Relaxed point defects in Cs2Dy2SeS3 (R-3m)

Each is one defect in a periodic cell, named by the atoms that it adds and removes. Nearby atoms may have rearranged, and its site needn't be the most stable one. Unless it was free, the lattice is the bulk crystal's, which may come from another functional.

Dy in place of one S atom (Cs16Dy17S23Se8, charge +2, atomic moments summing to 1 μB), loosely relaxed in r2SCAN+rVV10:
64
Lattice="-8.1775 -4.7213 8.1077 0 9.4425 8.1077 -8.1775 4.7213 -8.1077" pbc="T T T"
S -6.154 3.329 -5.631
S -8.283 7.113 -5.573
S -10.237 3.545 -5.484
Dy -6.42 5.616 -4.442
Dy -8.179 9.447 -4.034
Se -8.196 4.722 -2.52
Cs -8.173 -0.002 0.006
Cs -12.296 0.068 -0.002
Cs -10.292 3.535 -0.002
Cs -6.183 3.583 0.024
Cs -2.114 3.571 -0.01
Cs -8.126 7.096 -0.013
Cs -6.13 10.575 -0.018
Cs -4.121 0.024 0.062
Cs -10.204 10.613 0.054
Cs -3.899 6.979 0.576
Se -4.129 2.415 2.514
S -14.39 5.981 2.536
S -10.049 6.023 2.481
Se -8.146 9.424 2.509
S -10.267 -1.171 2.6
S -6.172 -1.157 2.626
S -8.206 2.398 2.599
S -12.277 9.456 2.621
Se -12.411 2.446 2.654
S -6.105 5.911 2.696
S -4.089 9.417 2.691
S -1.992 5.865 2.757
Dy -12.164 5.113 3.667
Dy -10.156 1.145 3.932
Dy -8.192 -2.353 4.068
Dy -4.125 -2.34 4.054
Dy -6.144 1.191 4.071
Dy -2.115 1.18 4.062
Dy -8.144 4.769 4.069
Dy -10.202 8.353 4.079
Dy -8.244 11.742 4.078
Dy -4.113 11.752 4.069
Dy -4.093 4.7 4.184
Dy -6.151 8.273 4.16
Dy -2.032 8.281 4.185
S -4.126 0.019 5.527
S -12.39 0.093 5.474
S -1.997 3.524 5.543
S -10.364 3.599 5.484
S -10.248 10.638 5.546
Se -8.243 0.036 5.622
Dy -12.839 2.689 5.622
S -6.18 3.538 5.552
Se -12.279 7.099 5.586
S -8.219 7.081 5.552
S -6.152 10.657 5.552
Se -4.094 7.085 5.712
Cs -6.172 -1.155 8.086
Cs -8.235 2.406 8.096
Cs -4.09 2.444 8.051
Cs -10.288 5.928 8.131
Cs -0.075 9.405 8.051
Cs -6.171 5.918 8.167
Se -8.249 4.731 10.62
Dy -6.168 3.609 12.168
S -8.144 2.332 13.642
S -6.171 5.925 13.637
S -10.247 5.942 13.657

Dy in place of one S atom (Cs16Dy17S23Se8, charge +4, atomic moments summing to 0.5 μB), loosely relaxed in r2SCAN+rVV10:
64
Lattice="-8.1775 -4.7213 8.1077 0 9.4425 8.1077 -8.1775 4.7213 -8.1077" pbc="T T T"
S -6.185 3.309 -5.666
S -10.229 3.554 -5.459
S -8.236 7.104 -5.533
Dy -6.476 5.499 -4.463
Se -8.171 4.732 -2.495
Cs -12.307 0.08 -0.009
Cs -10.312 3.536 -0.01
Cs -6.185 3.523 0.047
Cs -2.097 3.539 0.008
Cs -8.097 7.138 -0.035
Cs -6.148 10.525 -0.039
Cs -4.121 0.007 0.073
Cs -10.232 10.629 0.073
Cs -4.019 7.04 0.554
S -10.046 6.061 2.447
Se -4.117 2.412 2.522
Se -8.149 9.425 2.511
S -10.289 -1.175 2.598
S -6.176 -1.153 2.646
S -8.216 2.421 2.598
S -14.361 5.946 2.576
S -12.282 9.443 2.649
S -6.116 5.921 2.677
S -2.063 5.91 2.682
S -4.099 9.419 2.675
Se -12.482 2.49 2.78
Dy -12.093 5.224 3.646
Dy -10.036 1.075 3.899
Dy -0.124 4.795 4.003
Dy -4.128 -2.338 4.058
Dy -6.119 1.191 4.074
Dy -2.129 1.179 4.074
Dy -8.081 4.795 4.065
Dy -10.195 8.389 4.095
Dy -8.272 11.717 4.093
Dy -4.105 11.684 4.063
Dy -4.112 4.704 4.181
Dy -6.16 8.278 4.179
Dy -2.04 8.291 4.181
S -4.126 0.026 5.537
S -12.404 0.09 5.5
Dy -12.651 2.582 5.484
S -1.992 3.549 5.528
S -10.368 3.613 5.501
S -6.19 3.553 5.545
S -8.222 7.077 5.544
S -6.149 10.663 5.543
Se -8.229 0.03 5.635
Se -12.275 7.073 5.613
S -10.253 10.641 5.572
Se -4.097 7.086 5.698
Cs -4.109 2.479 8.037
Cs -0.113 9.402 8.036
Cs -6.16 -1.162 8.08
Cs -8.2 2.409 8.117
Cs -8.155 9.431 8.114
Cs -6.157 5.926 8.18
Cs -10.236 5.958 8.154
Se -8.239 4.725 10.628
Dy -6.177 3.619 12.181
Dy -8.178 7.067 12.181
S -8.16 2.314 13.634
S -10.263 5.945 13.649
S -6.175 5.922 13.649

Dy in place of one Se atom (Cs16Dy17S24Se7, charge +1, atomic moments summing to 1.5 μB), loosely relaxed in r2SCAN+rVV10:
64
Lattice="-8.1775 -4.7213 8.1077 0 9.4425 8.1077 -8.1775 4.7213 -8.1077" pbc="T T T"
S -6.027 3.569 -5.565
S -8.102 7.188 -5.604
S -10.043 3.631 -5.256
Dy -6.255 5.854 -3.986
Dy -9.651 3.879 -2.521
Cs -6.284 3.576 -0.117
Cs -8.182 6.982 -0.106
Cs -16.31 0.022 -0.005
Cs -8.128 0.049 -0.027
Cs -4.007 0.002 -0.004
Cs -12.191 0.059 -0.006
Cs -14.226 3.581 -0.005
Cs -12.219 7.12 0.007
Cs -4.103 7.074 0.022
Cs -10.175 10.688 0
Cs -10.271 3.516 0.523
Se -4.241 2.47 2.348
Se -8.158 9.235 2.35
S -6.097 -1.152 2.591
S -10.175 -1.138 2.614
Se -12.371 2.299 2.614
S -14.252 5.924 2.615
S -6.152 5.88 2.582
S -2.031 5.936 2.593
S -4.054 9.435 2.591
S -12.233 9.451 2.577
S -8.191 2.348 2.672
S -10.237 5.892 2.669
Dy -2.085 1.553 3.756
Dy -7.863 11.538 3.793
Dy -4.104 4.789 4.021
Dy -6.085 8.201 4.028
Dy -8.167 -2.344 4.051
Dy -10.244 1.17 4.14
Dy -6.133 1.217 4.053
Dy -12.281 4.715 4.139
Dy -8.164 4.738 4.124
Dy -14.29 8.264 4.053
Dy -10.188 8.259 4.058
S -10.123 10.672 5.439
S -12.332 -0.014 5.528
S -3.984 0.073 5.486
S -14.353 3.515 5.528
S -6.09 3.543 5.519
S -2.044 3.605 5.478
S -8.151 7.105 5.528
S -6.033 10.552 5.479
Se -8.137 0.002 5.64
S -10.222 3.54 5.565
Se -12.24 7.116 5.641
Se -4.054 7.091 5.622
Cs -10.236 -1.115 8.064
Cs -8.143 2.372 8.127
Cs -14.258 5.871 8.078
Cs -10.197 5.93 8.132
Cs -6.122 5.913 8.091
Se -8.137 4.745 10.592
Dy -8.145 0.067 12.148
Dy -10.186 3.563 12.147
Dy -4.169 7.019 12.096
Dy -12.193 7.08 12.152
S -8.143 2.396 13.621
S -10.171 5.912 13.621
S -6.093 5.924 13.621

Dy in place of one Se atom (Cs16Dy17S24Se7, charge +3), loosely relaxed in r2SCAN+rVV10:
64
Lattice="-8.1775 -4.7213 8.1077 0 9.4425 8.1077 -8.1775 4.7213 -8.1077" pbc="T T T"
S -10.307 3.624 -5.708
S -6.049 3.625 -5.707
S -8.178 7.033 -5.471
Dy -8.175 2.919 -1.938
Cs -12.15 0.111 -0.072
Cs -4.208 0.114 -0.071
Cs -8.178 6.838 -0.112
Cs -14.322 3.549 0.042
Cs -2.034 3.548 0.043
Cs -10.433 3.675 0.363
Cs -5.915 3.683 0.362
Se -8.178 9.213 2.263
Se -12.287 2.343 2.573
Se -4.071 2.344 2.575
S -14.284 5.9 2.641
S -2.073 5.899 2.641
S -12.215 9.481 2.636
S -4.14 9.48 2.634
S -10.221 -1.113 2.653
S -6.135 -1.114 2.654
S -8.178 2.371 2.656
S -10.228 5.893 2.68
S -6.128 5.893 2.678
Dy -8.178 11.774 3.179
Dy -12.221 -2.307 4
Dy -4.134 -2.306 4.001
Dy -14.298 1.198 3.995
Dy -2.06 1.198 3.995
Dy -10.207 8.217 4.016
Dy -6.149 8.216 4.015
Dy -8.178 -2.347 4.095
Dy -12.297 4.742 4.148
Dy -4.062 4.744 4.149
Dy -10.217 1.202 4.163
Dy -6.138 1.202 4.164
Dy -8.177 4.72 4.178
S -10.003 10.811 5.387
S -6.352 10.809 5.385
S -14.345 3.46 5.522
S -2.013 3.46 5.521
S -8.179 7.155 5.528
S -12.424 -0.021 5.555
S -3.932 -0.022 5.558
S -10.243 3.551 5.582
S -6.114 3.55 5.584
Se -12.23 7.145 5.631
Se -4.126 7.147 5.632
Se -8.179 0.005 5.691
Cs -8.179 -4.617 7.946
Cs -14.265 5.855 7.974
Cs -2.092 5.854 7.975
Cs -10.237 5.923 8.148
Cs -6.117 5.923 8.149
Cs -12.244 2.415 8.16
Cs -8.178 2.373 8.181
Cs -4.112 2.412 8.16
Cs -8.175 9.312 8.294
Se -8.178 4.765 10.615
Dy -8.178 0.013 12.165
Dy -10.228 3.568 12.159
Dy -6.128 3.568 12.159
S -8.178 2.379 13.603
S -10.273 5.946 13.606
S -6.083 5.946 13.605

Dy in place of one Se atom (Cs16Dy17S24Se7, charge +5), loosely relaxed in r2SCAN+rVV10:
64
Lattice="-8.1775 -4.7213 8.1077 0 9.4425 8.1077 -8.1775 4.7213 -8.1077" pbc="T T T"
S -10.033 3.648 -5.228
S -6.338 3.655 -5.181
S -8.181 6.837 -5.173
Dy -8.209 4.691 -3.894
Dy -8.176 9.567 -3.944
Cs -10.081 3.618 -0.082
Cs -6.292 3.62 -0.106
Cs -8.185 6.895 -0.112
Se -11.999 2.521 2.324
Se -4.378 2.533 2.304
Se -8.178 9.092 2.299
S -10.225 5.895 2.548
S -6.137 5.896 2.547
S -8.18 2.358 2.556
S -10.261 -1.183 2.661
S -6.095 -1.181 2.663
S -14.336 5.87 2.669
S -2.019 5.873 2.673
S -12.244 9.478 2.664
S -4.107 9.478 2.663
Dy -2.65 1.542 3.942
Dy -8.167 11.087 3.93
Dy -13.72 1.524 3.974
Dy -10.09 1.194 4.071
Dy -6.267 1.199 4.067
Dy -8.181 4.722 4.072
Dy -12.183 4.837 4.077
Dy -4.177 4.835 4.07
Dy -10.28 8.122 4.066
Dy -6.076 8.127 4.065
S -12.267 0.051 5.543
S -4.065 0.058 5.53
S -14.261 3.518 5.547
S -10.222 3.539 5.49
S -6.137 3.541 5.49
S -2.099 3.515 5.534
S -8.178 7.081 5.488
S -10.158 10.611 5.522
S -6.184 10.59 5.527
Se -8.173 -0.017 5.66
Se -12.282 7.094 5.67
Se -4.071 7.091 5.663
Cs -10.193 -1.143 8.132
Cs -6.15 -1.137 8.127
Cs -8.178 2.397 8.128
Cs -14.267 5.916 8.135
Cs -10.194 5.884 8.129
Cs -6.16 5.885 8.127
Cs -2.084 5.906 8.129
Cs -12.243 9.409 8.126
Cs -4.104 9.407 8.128
Cs -12.168 2.417 8.178
Cs -4.186 2.418 8.173
Cs -8.176 9.327 8.169
Se -8.173 4.72 10.628
Dy -10.209 3.556 12.17
Dy -6.141 3.551 12.17
Dy -8.178 7.065 12.167
Dy -12.154 7.016 12.264
Dy -4.192 7.023 12.256
S -8.178 2.377 13.687
S -10.209 5.898 13.694
S -6.14 5.901 13.686
Cs -8.169 4.735 16.153

Dy in place of one Se atom (Cs16Dy17S24Se7, charge -1), loosely relaxed in r2SCAN+rVV10:
64
Lattice="-8.1775 -4.7213 8.1077 0 9.4425 8.1077 -8.1775 4.7213 -8.1077" pbc="T T T"
S -6.037 3.516 -5.565
S -8.146 7.187 -5.579
S -10.059 3.646 -5.281
Dy -6.278 5.824 -4.012
Dy -9.574 3.93 -2.636
Cs -8.128 0.094 -0.058
Cs -6.258 3.586 -0.079
Cs -8.188 6.956 -0.123
Cs -12.158 7.059 -0.062
Cs -16.308 0.018 0.038
Cs -4.001 -0.01 0.023
Cs -12.21 0.072 -0.012
Cs -14.247 3.578 0.001
Cs -4.098 7.06 0.015
Cs -10.231 3.554 0.435
Se -4.2 2.466 2.375
Se -8.141 9.283 2.367
S -6.12 -1.17 2.559
S -10.178 -1.143 2.605
Se -12.355 2.313 2.583
S -14.257 5.927 2.603
S -6.148 5.89 2.577
S -2.029 5.944 2.573
S -12.243 9.442 2.569
S -4.046 9.432 2.574
S -8.187 2.353 2.651
S -10.23 5.905 2.654
Dy -2.122 1.513 3.926
Dy -7.943 11.553 3.916
Dy -8.172 -2.33 4.044
Dy -4.089 4.774 4.03
Dy -6.082 8.223 4.029
Dy -14.284 8.257 4.043
Dy -10.228 1.176 4.114
Dy -6.095 1.195 4.055
Dy -12.269 4.721 4.111
Dy -8.15 4.738 4.105
Dy -10.186 8.291 4.064
S -4.035 0.015 5.444
S -10.159 10.67 5.442
S -12.321 -0.012 5.514
S -14.337 3.503 5.515
S -6.098 3.546 5.53
S -2.038 3.691 5.535
S -8.148 7.105 5.533
S -6.009 10.543 5.525
Se -8.152 0.002 5.647
S -10.221 3.542 5.56
Se -12.25 7.11 5.645
Se -4.048 7.101 5.625
Cs -10.226 -1.152 8.093
Cs -8.127 2.368 8.116
Cs -14.268 5.864 8.087
Cs -10.195 5.946 8.123
Cs -6.104 5.906 8.09
Cs -2.015 5.98 8.131
Se -8.142 4.744 10.589
Dy -8.162 0.045 12.149
Dy -4.186 7.031 12.127
Dy -10.19 3.558 12.156
Dy -12.218 7.072 12.155
S -8.141 2.402 13.62
S -10.164 5.91 13.62
S -6.115 5.914 13.628

Dy in place of one Se atom (Cs16Dy17S24Se7, charge -3), loosely relaxed in r2SCAN+rVV10:
64
Lattice="-8.1775 -4.7213 8.1077 0 9.4425 8.1077 -8.1775 4.7213 -8.1077" pbc="T T T"
Cs -8.177 4.719 -8.07
S -10.261 3.513 -5.589
S -6.095 3.513 -5.585
S -8.177 7.112 -5.571
Dy -12.227 2.375 -4.055
Dy -4.13 2.375 -4.054
Dy -8.18 9.386 -4.061
Dy -8.179 2.457 -4.031
Dy -10.142 5.841 -4.016
Dy -6.207 5.845 -4.018
Dy -8.182 4.694 -1.914
Cs -12.272 0.008 -0.002
Cs -4.085 0.009 -0.001
Cs -8.181 0.094 -0.042
Cs -14.304 3.514 0.009
Cs -2.053 3.514 0.009
Cs -12.167 7.014 -0.046
Cs -4.191 7.016 -0.048
Cs -10.205 10.618 -0.004
Cs -6.151 10.618 -0.004
Cs -10.322 3.461 0.109
Cs -6.033 3.459 0.101
Cs -8.18 7.185 0.067
Se -12.319 2.313 2.515
Se -4.037 2.315 2.519
Se -8.178 9.492 2.504
S -10.21 -1.181 2.581
S -6.145 -1.179 2.58
S -8.176 2.34 2.635
S -14.294 5.9 2.578
S -10.214 5.888 2.612
S -6.139 5.886 2.61
S -2.062 5.901 2.575
S -12.265 9.416 2.575
S -4.089 9.417 2.576
Dy -8.177 4.708 4.048
Dy -2.052 8.249 4.042
Dy -14.304 8.251 4.041
Dy -10.216 8.28 4.049
Dy -6.14 8.279 4.048
Dy -10.249 1.158 4.07
Dy -6.105 1.157 4.071
Dy -12.286 4.689 4.054
Dy -4.068 4.69 4.056
S -12.249 -0.034 5.538
S -4.105 -0.035 5.538
S -10.236 3.526 5.534
S -6.119 3.526 5.535
S -14.308 3.579 5.516
S -2.05 3.579 5.516
S -8.178 7.085 5.523
S -10.251 10.591 5.512
S -6.105 10.588 5.51
Se -8.179 -0.029 5.637
Se -12.271 7.077 5.617
Se -4.088 7.077 5.62
Cs -8.178 2.326 8.104
Cs -10.246 5.904 8.108
Cs -6.11 5.904 8.11
Se -8.18 4.715 10.567
Dy -8.177 7.083 12.155
S -8.178 2.37 13.597
S -10.209 5.88 13.601
S -6.146 5.88 13.602

Dy in place of one Se atom (Cs16Dy17S24Se7, charge +2, atomic moments summing to 1 μB), loosely relaxed in r2SCAN+rVV10:
64
Lattice="-8.1775 -4.7213 8.1077 0 9.4425 8.1077 -8.1775 4.7213 -8.1077" pbc="T T T"
S -6.017 3.582 -5.582
S -8.082 7.164 -5.579
S -10.059 3.637 -5.256
Dy -6.214 5.857 -3.986
Dy -9.749 3.815 -2.534
Cs -6.273 3.586 -0.118
Cs -8.195 6.945 -0.123
Cs -16.307 0.027 -0.027
Cs -8.11 0.001 0.015
Cs -12.185 0.051 0.001
Cs -14.227 3.582 0.004
Cs -12.228 7.14 0.013
Cs -4.094 7.079 0.034
Cs -10.267 3.514 0.545
Se -8.161 9.246 2.345
Se -4.255 2.47 2.352
S -10.175 -1.136 2.618
S -6.098 -1.141 2.592
Se -12.359 2.299 2.625
S -14.246 5.921 2.617
S -6.158 5.884 2.58
S -2.03 5.928 2.597
S -4.059 9.442 2.598
S -12.215 9.453 2.592
S -8.197 2.349 2.681
S -10.233 5.891 2.671
Dy -2.08 1.594 3.726
Dy -7.84 11.563 3.73
Dy -4.114 4.801 4.026
Dy -6.076 8.199 4.023
Dy -8.172 -2.343 4.059
Dy -6.156 1.234 4.055
Dy -8.159 4.734 4.134
Dy -10.185 8.217 4.051
Dy -14.292 8.258 4.057
Dy -10.242 1.162 4.159
Dy -12.288 4.713 4.156
S -12.329 -0.019 5.538
S -3.975 0.085 5.501
S -14.352 3.5 5.529
S -6.092 3.544 5.521
S -2.043 3.607 5.461
S -8.154 7.116 5.52
S -6.076 10.587 5.462
S -10.079 10.676 5.486
Se -8.125 0.004 5.648
S -10.223 3.54 5.564
Se -12.231 7.123 5.642
Se -4.059 7.099 5.627
Cs -10.231 -1.11 8.06
Cs -8.149 2.373 8.134
Cs -14.25 5.862 8.059
Cs -10.198 5.92 8.136
Cs -6.126 5.907 8.083
Cs -1.999 5.961 8.085
Cs -4.015 9.454 8.085
Se -8.132 4.747 10.6
Dy -10.189 3.561 12.144
Dy -4.205 7.016 12.05
Dy -8.136 0.082 12.15
Dy -12.179 7.078 12.151
S -8.142 2.398 13.622
S -10.173 5.912 13.622
S -6.085 5.927 13.613

Dy in place of one Se atom (Cs16Dy17S24Se7, charge +4, atomic moments summing to 0.4 μB), relaxed in r2SCAN+rVV10:
64
Lattice="-8.1775 -4.7213 8.1077 0 9.4425 8.1077 -8.1775 4.7213 -8.1077" pbc="T T T"
Dy -8.179 4.718 -5.862
S -10.255 3.525 -5.304
S -6.101 3.526 -5.311
S -8.178 7.111 -5.299
Cs -14.32 3.553 0.049
Cs -2.04 3.553 0.048
Cs -6.117 10.619 0.049
Cs -12.256 -0.013 0.05
Cs -4.101 -0.012 0.05
Cs -10.167 3.57 0.082
Cs -6.188 3.571 0.084
Cs -8.177 7.024 0.082
Cs -10.24 10.621 0.051
Se -12.261 2.363 2.531
Se -4.093 2.362 2.535
Se -8.178 9.442 2.532
S -10.265 -1.164 2.644
S -6.089 -1.164 2.645
S -8.177 2.348 2.634
S -14.318 5.856 2.644
S -10.23 5.907 2.631
S -6.124 5.907 2.631
S -2.037 5.855 2.644
S -12.231 9.471 2.646
S -4.124 9.471 2.644
Dy -10.161 1.192 4.107
Dy -6.195 1.192 4.11
Dy -8.178 4.722 4.117
Dy -12.224 4.767 4.109
Dy -4.131 4.768 4.11
Dy -10.242 8.203 4.109
Dy -6.114 8.203 4.108
Dy -14.011 1.352 4.308
Dy -2.345 1.352 4.312
Dy -8.179 11.459 4.313
S -10.231 3.535 5.534
S -6.125 3.535 5.535
S -8.178 7.091 5.534
S -12.248 -0.026 5.631
S -4.109 -0.026 5.634
S -14.319 3.57 5.63
S -2.037 3.571 5.632
S -10.252 10.613 5.632
S -6.104 10.615 5.631
Se -8.179 -0.051 5.657
Se -12.31 7.105 5.655
Se -4.046 7.107 5.656
Cs -8.178 2.352 8.109
Cs -10.23 5.906 8.11
Cs -6.125 5.906 8.11
Cs -12.193 2.4 8.204
Cs -4.162 2.401 8.206
Cs -8.177 9.356 8.208
Se -8.178 4.721 10.575
Dy -10.249 3.525 12.077
Dy -6.108 3.525 12.078
Dy -8.177 7.111 12.08
Dy -8.178 0.117 12.252
Dy -12.166 7.023 12.253
Dy -4.193 7.021 12.255
S -8.178 2.378 13.592
S -10.204 5.891 13.591
S -6.153 5.89 13.594
Cs -8.18 4.717 15.483

Dy in place of one Se atom (Cs16Dy17S24Se7, charge -2, atomic moments summing to 0.8 μB), loosely relaxed in r2SCAN+rVV10:
64
Lattice="-8.1775 -4.7213 8.1077 0 9.4425 8.1077 -8.1775 4.7213 -8.1077" pbc="T T T"
Cs -8.175 4.711 -8.089
S -10.248 3.515 -5.556
S -6.103 3.517 -5.555
S -8.176 7.105 -5.56
Dy -12.251 2.366 -4.065
Dy -8.179 9.398 -4.062
Dy -8.18 2.424 -4.019
Dy -10.144 5.849 -4.013
Dy -6.2 5.857 -4.017
Dy -8.17 4.703 -1.81
Cs -8.18 0.103 -0.051
Cs -12.278 0.001 -0.003
Cs -4.08 0.003 -0.003
Cs -14.315 3.515 0.002
Cs -2.038 3.518 0.003
Cs -12.204 7.018 -0.041
Cs -4.163 7.011 -0.046
Cs -10.216 10.621 -0.002
Cs -6.14 10.622 0
Cs -10.365 3.442 0.1
Cs -5.984 3.436 0.107
Cs -8.183 7.24 0.09
Se -12.309 2.325 2.508
Se -4.042 2.327 2.515
Se -8.178 9.482 2.504
S -10.202 -1.18 2.57
S -6.152 -1.179 2.571
S -8.178 2.347 2.62
S -14.297 5.902 2.578
S -10.223 5.894 2.604
S -6.134 5.896 2.605
S -2.059 5.902 2.58
S -12.27 9.411 2.57
S -4.085 9.41 2.571
Dy -8.179 4.711 4.044
Dy -14.306 8.246 4.041
Dy -2.049 8.247 4.041
Dy -4.105 11.809 4.037
Dy -10.249 1.159 4.059
Dy -6.106 1.16 4.059
Dy -12.289 4.692 4.056
Dy -4.069 4.692 4.056
Dy -10.221 8.276 4.052
Dy -6.136 8.278 4.053
S -12.23 -0.047 5.523
S -4.126 -0.044 5.525
S -10.233 3.525 5.523
S -6.127 3.526 5.523
S -14.314 3.573 5.516
S -2.048 3.578 5.519
S -8.179 7.087 5.519
S -10.274 10.593 5.502
S -6.087 10.601 5.505
Se -8.178 -0.021 5.626
Se -12.268 7.073 5.623
Se -4.09 7.077 5.624
Cs -8.178 2.33 8.106
Cs -10.232 5.899 8.107
Cs -6.125 5.901 8.107
Se -8.177 4.71 10.572
Dy -8.177 7.081 12.149
S -8.178 2.362 13.604
S -10.209 5.88 13.6
S -6.148 5.878 13.6

Dy in place of one Cs atom (Cs15Dy17S24Se8, charge +2), loosely relaxed in r2SCAN+rVV10:
64
Lattice="-8.1775 -4.7213 8.1077 0 9.4425 8.1077 -8.1775 4.7213 -8.1077" pbc="T T T"
S -5.97 3.603 -5.781
S -10.22 3.524 -5.498
S -8.163 7.087 -5.541
Dy -12.266 2.379 -4.019
Se -8.128 4.708 -2.566
Cs -6.122 3.55 -0.025
Cs -10.18 3.668 -0.042
Cs -4.088 7.039 -0.01
Cs -8.202 7.064 -0.007
Cs -6.237 10.462 -0.05
Dy -12.268 -0.166 0.891
Se -12.268 2.202 2.231
S -10.389 -1.117 2.327
Se -4.089 2.366 2.454
Se -8.224 9.443 2.508
S -6.136 -1.198 2.61
S -8.191 2.365 2.566
S -6.137 5.905 2.574
S -2.04 5.905 2.573
S -4.088 9.437 2.564
S -14.258 5.944 2.653
S -10.274 5.943 2.652
S -12.266 9.442 2.678
Dy -14.341 1.235 4.047
Dy -10.193 1.234 4.045
Dy -6.126 1.2 4.029
Dy -2.053 1.2 4.028
Dy -8.16 4.734 4.032
Dy -4.089 4.719 4.045
Dy -6.134 8.245 4.023
Dy -12.266 4.877 4.148
Dy -14.301 8.279 4.126
Dy -10.23 8.279 4.124
Dy -8.312 11.737 4.108
Dy -4.089 11.715 4.084
S -12.267 0 5.394
S -14.258 3.518 5.444
S -10.275 3.517 5.444
S -6.151 10.664 5.436
Se -8.229 -0.012 5.542
S -4.089 0.042 5.497
S -6.143 3.539 5.492
S -2.035 3.539 5.492
S -8.159 7.078 5.505
Se -4.089 7.093 5.601
S -10.243 10.636 5.621
Se -12.265 7.237 5.888
Cs -10.233 -1.17 8.083
Cs -6.176 -1.054 8.064
Cs -8.152 2.343 8.101
Cs -4.089 2.411 8.117
Cs -10.117 5.743 8.06
Cs -6.097 5.891 8.11
Cs -2.08 5.891 8.11
Cs -8.073 9.444 8.055
Cs -4.089 9.437 8.102
Cs -0.106 9.445 8.055
Se -8.129 4.722 10.617
Dy -8.196 0.013 12.139
Dy -10.221 3.523 12.132
Dy -8.041 7.015 12.219
S -10.206 5.943 13.544
S -8.196 2.357 13.614
S -6.112 5.915 13.732

Dy in place of one Cs atom (Cs15Dy17S24Se8, charge +1, atomic moments summing to 0.5 μB), relaxed in r2SCAN+rVV10:
64
Lattice="-8.1775 -4.7213 8.1077 0 9.4425 8.1077 -8.1775 4.7213 -8.1077" pbc="T T T"
S -6.04 3.623 -5.69
S -10.216 3.545 -5.532
S -8.154 7.084 -5.523
Dy -12.265 2.36 -4.05
Dy -6.162 5.954 -4.007
Se -8.166 4.701 -2.522
Cs -14.264 3.538 -0.055
Cs -10.27 3.535 -0.054
Cs -6.206 10.527 -0.052
Cs -6.149 3.547 -0.007
Cs -8.216 7.05 0
Cs -4.09 7.068 0.007
Dy -12.266 -0.132 1.023
S -10.318 -1.098 2.413
Se -12.268 2.253 2.4
Se -4.089 2.372 2.457
Se -8.196 9.446 2.476
S -6.139 -1.177 2.575
S -8.201 2.362 2.585
S -14.27 5.913 2.631
S -10.261 5.913 2.632
S -6.134 5.908 2.58
S -2.043 5.908 2.58
S -12.266 9.437 2.61
S -4.088 9.459 2.573
Dy -6.133 1.195 4.025
Dy -2.045 1.195 4.026
Dy -8.168 4.728 4.033
Dy -4.089 4.722 4.047
Dy -6.136 8.253 4.022
Dy -10.194 1.233 4.101
Dy -12.267 4.804 4.118
Dy -14.296 8.276 4.077
Dy -10.235 8.276 4.077
Dy -4.089 11.738 4.099
Dy -8.27 11.774 4.059
S -6.15 10.661 5.446
S -12.267 -0.011 5.471
S -4.089 0.028 5.471
S -14.292 3.54 5.494
S -10.244 3.538 5.492
S -6.134 3.539 5.491
S -2.045 3.54 5.491
S -8.165 7.09 5.49
S -10.215 10.634 5.514
Se -8.193 -0.021 5.583
Se -4.089 7.098 5.602
Se -12.266 7.214 5.803
Cs -8.137 9.472 8.028
Cs -10.207 -1.175 8.1
Cs -8.139 2.327 8.109
Cs -4.088 2.361 8.104
Cs -10.148 5.804 8.054
Cs -6.115 5.896 8.09
Cs -2.061 5.896 8.09
Cs -4.088 9.445 8.097
Se -8.157 4.724 10.583
Dy -8.187 0.007 12.142
Dy -10.219 3.531 12.129
Dy -8.08 7.049 12.168
S -8.19 2.369 13.598
S -10.206 5.94 13.553
S -6.14 5.912 13.625
Cs -8.218 4.751 16.136
